Relaxed surfaces of BaPbSe2 (Fd-3m)

Miller indices refer to the conventional cell with roughly a = 12.8 Å. A slab's termination, or an adsorbate's site, needn't be the most stable one. Unless it was free, the lattice is the bulk crystal's, which may come from another functional.

A (100) slab (8 Ba, 8 Pb and 16 Se atoms), relaxed in r2SCAN:
32
Lattice="9.0765 0 0 0 9.0765 0 0 0 25.5443" pbc="T T F"
Ba 6.807 2.274 7.883
Ba 6.807 6.802 7.883
Se 0.088 0 7.975
Se 4.45 0 7.975
Se 0.039 4.538 8.073
Se 4.499 4.538 8.073
Pb 2.269 2.198 8.186
Pb 2.269 6.879 8.186
Se 2.269 2.291 11.043
Pb 4.667 4.538 10.958
Pb 8.948 4.538 10.958
Se 2.269 6.785 11.043
Se 6.807 2.388 11.059
Se 6.807 6.689 11.059
Ba 4.586 0 11.177
Ba 9.029 0 11.177
Ba 2.269 2.317 14.367
Ba 2.269 6.759 14.367
Se 4.56 0 14.501
Se 9.055 0 14.501
Se 4.657 4.538 14.486
Se 8.958 4.538 14.486
Pb 6.807 2.398 14.587
Pb 6.807 6.679 14.587
Pb 0.071 0 17.359
Pb 4.467 0 17.359
Se 6.807 2.23 17.471
Se 6.807 6.846 17.471
Se 2.269 2.181 17.569
Se 2.269 6.896 17.569
Ba 4.543 4.538 17.662
Ba 9.072 4.538 17.662

A (210) slab (16 Ba, 16 Pb and 32 Se atoms), relaxed in r2SCAN:
64
Lattice="12.8362 0 0 -6.4181 14.3513 0 0 0 26.0031" pbc="T T F"
Ba -0.062 10.273 7.935
Se -0.067 2.943 8.021
Ba 3.191 2.889 7.989
Se 3.141 10.075 7.972
Se 6.347 2.861 8.119
Se -3.278 10.272 8.071
Pb 9.885 3.073 8.297
Pb 6.52 10.228 8.286
Ba 3.192 12.956 9.266
Se 3.316 5.67 9.406
Pb 6.258 5.38 9.459
Ba 0.079 5.742 9.475
Se 6.448 12.79 9.458
Se -0.078 12.919 9.542
Se 9.696 5.571 9.551
Pb -3.205 12.687 9.635
Pb 3.129 8.815 10.491
Pb 6.279 1.509 10.655
Se 9.661 1.568 10.732
Se 6.391 8.719 10.683
Se 0.067 8.755 10.658
Ba 0.063 1.414 10.839
Se 3.298 1.481 10.809
Ba -3.195 8.58 10.761
Se 6.429 4.291 12.14
Pb 0.128 11.518 12.104
Se 3.091 11.48 12.067
Pb 9.781 4.341 12.272
Se -0.076 4.369 12.322
Se -3.216 11.529 12.257
Ba 3.17 4.325 12.353
Ba 6.324 11.453 12.396
Ba 6.324 7.204 13.607
Se 9.62 7.128 13.746
Pb -3.055 14.316 13.731
Se -0.076 14.288 13.681
Ba 3.17 14.332 13.65
Se 0.011 0.014 13.863
Pb 0.128 7.138 13.899
Se 3.091 7.177 13.936
Se 9.717 2.824 15.194
Ba 6.481 2.891 15.165
Ba -3.195 10.076 15.242
Se 3.243 2.738 15.271
Pb -0.139 2.796 15.348
Se 0.067 9.901 15.345
Se 6.391 9.937 15.32
Pb 3.129 9.842 15.512
Pb 9.632 5.97 16.368
Se -0.078 5.738 16.461
Se 6.448 5.867 16.545
Ba 0.079 12.915 16.528
Se -3.14 13.086 16.452
Pb 6.258 13.276 16.544
Se 3.316 12.986 16.597
Ba 3.192 5.7 16.737
Pb 3.467 1.233 17.706
Pb 6.52 8.429 17.717
Se -0.071 1.444 17.884
Se -3.278 8.385 17.932
Se 6.351 1.363 17.982
Ba 9.609 1.416 18.015
Se 3.141 8.581 18.032
Ba -0.062 8.384 18.068
